Relaxed structures from a DFT study of Al on Ti's site in SrTiO3 (I4/mcm)

They can include metastable forms, forms that only their symmetry keeps from distorting, and reference structures, such as a clean host or a free molecule. Many lattices were held, and may come from another functional. Learned potentials proposed many of the starting structures, and made any amorphous part.

A supercell with the defect (1 Al, 78 O, 26 Sr and 25 Ti atoms, net moment 1 μB), relaxed in HSE06:
130
Lattice="11.0356 -5.5178 0 8.2767 8.2767 3.913 -2.7588 2.759 11.7386" pbc="T T T"
O 8.312 -2.707 1.916
O 5.533 -0.024 1.916
O 11.051 -0.039 1.918
O 2.789 2.821 1.914
Sr 11.017 -2.735 1.989
Sr 2.794 -0.011 1.99
Sr 8.263 -0.017 1.985
Sr 5.502 2.759 1.988
O 1.362 1.373 3.744
O 6.906 1.41 3.838
O 9.668 1.369 3.846
O 12.432 1.396 3.837
O 15.193 1.363 3.844
O 9.649 6.895 3.832
O 9.661 -4.148 3.85
O 4.194 -1.395 3.91
O 9.701 -1.384 3.919
O 12.448 -1.369 3.907
O 6.949 -1.348 3.904
O 4.138 1.357 3.852
O 4.169 4.114 3.906
O 9.698 4.132 3.909
O 15.212 4.133 3.916
O 6.943 4.16 3.915
O 12.46 4.152 3.921
O 6.931 6.953 3.936
Ti 8.246 -2.767 3.971
Ti 5.493 -0.006 3.966
Ti 10.999 0.005 3.967
Ti 2.764 2.796 3.95
Ti 8.237 2.76 3.962
Ti 13.738 2.779 3.964
Ti 5.527 5.585 3.969
Ti 10.955 5.565 3.965
O 8.296 -2.794 5.838
O 5.554 0.054 5.83
O 11.067 0.059 5.836
O 2.746 2.694 5.815
O 8.303 2.718 5.83
O 13.818 2.705 5.837
O 5.517 5.545 5.829
O 11.056 5.58 5.83
O 8.288 8.249 5.754
Sr 11.013 -2.734 5.913
Sr 2.759 0.003 5.909
Sr 8.253 -0.002 5.906
Sr 13.775 0.013 5.898
Sr 5.498 2.774 5.894
Sr 11.009 2.772 5.9
Sr 16.517 2.771 5.901
Sr 8.266 5.498 5.892
Sr 13.785 5.513 5.898
O 6.966 6.904 7.721
O 6.907 -1.39 7.78
O 9.662 -1.346 7.758
O 1.431 1.364 7.829
O 4.191 1.419 7.807
O 6.951 1.37 7.828
O 9.711 1.41 7.829
O 15.233 1.416 7.827
O 1.385 4.124 7.76
O 6.911 4.127 7.755
O 12.422 4.119 7.755
O 4.144 4.176 7.752
O 9.668 4.168 7.751
O 15.178 4.175 7.756
O 9.705 6.924 7.825
Ti 8.238 -2.767 7.898
Ti 5.481 0 7.878
Ti 10.993 -0.003 7.881
O 12.469 1.361 7.851
Ti 2.72 2.754 7.877
Ti 8.238 2.761 7.876
Ti 13.751 2.76 7.88
Ti 5.477 5.521 7.864
Ti 10.997 5.517 7.879
Ti 8.263 8.299 7.916
O 5.517 -0.018 9.74
O 2.778 2.816 9.738
O 8.304 2.822 9.743
O 5.574 5.509 9.727
O 11.064 5.474 9.743
O 8.299 8.338 9.738
O 8.299 -2.712 9.778
O 11.027 -0.059 9.76
Sr 2.749 -0.003 9.835
Sr 8.256 0.002 9.812
Sr 5.502 2.749 9.821
Sr 11.01 2.748 9.827
Sr -0.009 2.756 9.818
O 13.824 2.826 9.751
Sr 2.73 5.508 9.829
Sr 8.26 5.505 9.823
Sr 13.775 5.516 9.823
Sr 5.48 8.282 9.829
Al 8.278 -2.751 11.657
O 6.934 -1.351 11.702
O 1.382 1.41 11.666
O 4.129 1.388 11.68
O 6.894 1.421 11.663
O 9.648 1.363 11.674
O 12.42 1.42 11.682
O 4.177 4.147 11.714
O 9.707 4.13 11.738
O 15.233 4.136 11.742
O 1.398 4.171 11.734
O 6.943 4.177 11.733
O 12.47 4.175 11.746
O 4.147 6.893 11.669
O 6.906 6.941 11.671
O 9.662 6.885 11.663
O 12.422 6.936 11.662
O 6.955 9.693 11.747
O 9.649 -1.424 11.808
Ti 5.559 -0.072 11.789
Ti 10.989 -0.065 11.8
Ti 2.768 2.711 11.786
Ti 8.255 2.738 11.789
Ti 13.751 2.74 11.788
Ti 5.494 5.509 11.789
Ti 11.001 5.513 11.793
Ti 8.245 8.271 11.813
O 13.846 2.74 13.671
Sr 11.024 2.761 13.732
Sr 8.252 5.516 13.737
Sr 13.777 5.519 13.734
O 5.542 5.575 13.651
O 11.063 5.579 13.657
O 8.309 8.231 13.662
Sr 5.492 8.278 13.733
